Relaxed crystal structures

LiIrCdH6 (F-43m), relaxed in r2SCAN:
{"group": "F-43m", "cell": {"a": 6.787}, "sites": [["Li", "4a", 0, 0, 0], ["Ir", "4c", 0.25, 0.25, 0.25], ["Cd", "4b", 0.5, 0.5, 0.5], ["H", "24g", 0.0061, 0.25, 0.25]]}

LiBH4 (P63mc), relaxed in r2SCAN:
{"group": "P6_3mc", "cell": {"a": 4.245, "c": 6.1}, "sites": [["Li", "2b", "1/3", "2/3", 0.963], ["B", "2b", "1/3", "2/3", 0.5639], ["H", "2b", "1/3", "2/3", 0.3666], ["H", "6c", 0.1776, 0.3552, 0.631]]}

LiNH2 (I-4), relaxed in r2SCAN:
{"group": "I-4", "cell": {"a": 4.943, "c": 10.253}, "sites": [["Li", "2a", 0, 0, 0], ["Li", "2c", 0, 0.5, 0.25], ["Li", "4f", 0, 0.5, 0.0064], ["N", "8g", 0.2309, 0.2448, 0.1159], ["H", "8g", 0.2291, 0.1097, 0.1912], ["H", "8g", 0.4162, 0.3327, 0.1254]]}

LiCH3 (I-43m), relaxed in r2SCAN:
{"group": "I-43m", "cell": {"a": 7.067}, "sites": [["Li", "8c", 0.1262, 0.1262, 0.1262], ["C", "8c", 0.3185, 0.3185, 0.3185], ["H", "24g", 0.3445, 0.3445, 0.1672]]}

LiAlH4 (I-4), relaxed in r2SCAN:
{"group": "I-4", "cell": {"a": 5.074, "c": 7.15}, "sites": [["Al", "2a", 0, 0, 0], ["Li", "2c", 0, 0.5, 0.25], ["H", "8g", 0.1413, 0.2218, 0.1274]]}

LiGaH4 (I-4), relaxed in r2SCAN:
{"group": "I-4", "cell": {"a": 4.932, "c": 6.948}, "sites": [["Ga", "2a", 0, 0, 0], ["Li", "2c", 0, 0.5, 0.25], ["H", "8g", 0.1621, 0.2093, 0.1281]]}

LiAlH4 (C2221), relaxed in r2SCAN:
{"group": "C222_1", "cell": {"a": 6.995, "b": 6.853, "c": 6.841}, "sites": [["Al", "4a", 0.3382, 0, 0], ["Li", "4b", 0, 0.166, 0.25], ["H", "8c", 0.2101, 0.0228, 0.1951], ["H", "8c", 0.472, 0.1907, 0.9726]]}

LiAlH4 (Cc), relaxed in r2SCAN:
{"group": "Cc", "cell": {"a": 5.082, "b": 8.499, "c": 8.704, "beta": 89.56}, "sites": [["Al", "4a", 0, 0.1617, 0], ["Li", "4a", 0.0006, 0.8279, 0.869], ["H", "4a", 0.1134, 0.1576, 0.1724], ["H", "4a", 0.8495, -0.0011, 0.96], ["H", "4a", 0.2424, 0.1816, 0.8804], ["H", "4a", 0.7935, 0.3049, -0.0167]]}

LiAlH4 (P3121), relaxed in r2SCAN:
{"group": "P3_121", "cell": {"a": 4.92, "c": 11.181}, "sites": [["Li", "3a", 0.4523, 0, "1/3"], ["Al", "3b", 0.4474, 0, "5/6"], ["H", "6c", 0.404, 0.3194, 0.3868], ["H", "6c", 0.4008, 0.2923, 0.8696]]}

K2LiAlH6 (R-3m), relaxed in r2SCAN:
{"group": "R-3m", "cell": {"a": 5.565, "c": 27.139}, "sites": [["Al", "3a", 0, 0, 0], ["Al", "3b", 0, 0, 0.5], ["Li", "6c", 0, 0, 0.4076], ["K", "6c", 0, 0, 0.127], ["K", "6c", 0, 0, 0.2863], ["H", "18h", 0.1444, 0.8556, 0.4608], ["H", "18h", 0.1822, 0.8178, 0.6295]]}

LiAlH4 (P-42c), relaxed in r2SCAN:
{"group": "P-42c", "cell": {"a": 4.506, "c": 8.407}, "sites": [["Al", "2e", 0, 0, 0], ["Li", "2b", 0.5, 0, 0.25], ["H", "8n", 0.2381, 0.1743, 0.1104]]}

LiOH·H2O (C2/m), relaxed in r2SCAN:
{"group": "C2/m", "cell": {"a": 7.341, "b": 8.226, "c": 3.16, "beta": 109.87}, "sites": [["Li", "4h", 0, 0.3474, 0.5], ["O", "4i", 0.2851, 0, 0.3953], ["O", "4g", 0, 0.2066, 0], ["H", "4i", 0.2628, 0, 0.6796], ["H", "8j", 0.1123, 0.1317, 0.1412]]}

LiInH4 (I-4), relaxed in r2SCAN:
{"group": "I-4", "cell": {"a": 5.202, "c": 7.709}, "sites": [["In", "2a", 0, 0, 0], ["Li", "2c", 0, 0.5, 0.25], ["H", "8g", 0.1528, 0.2351, 0.1289]]}
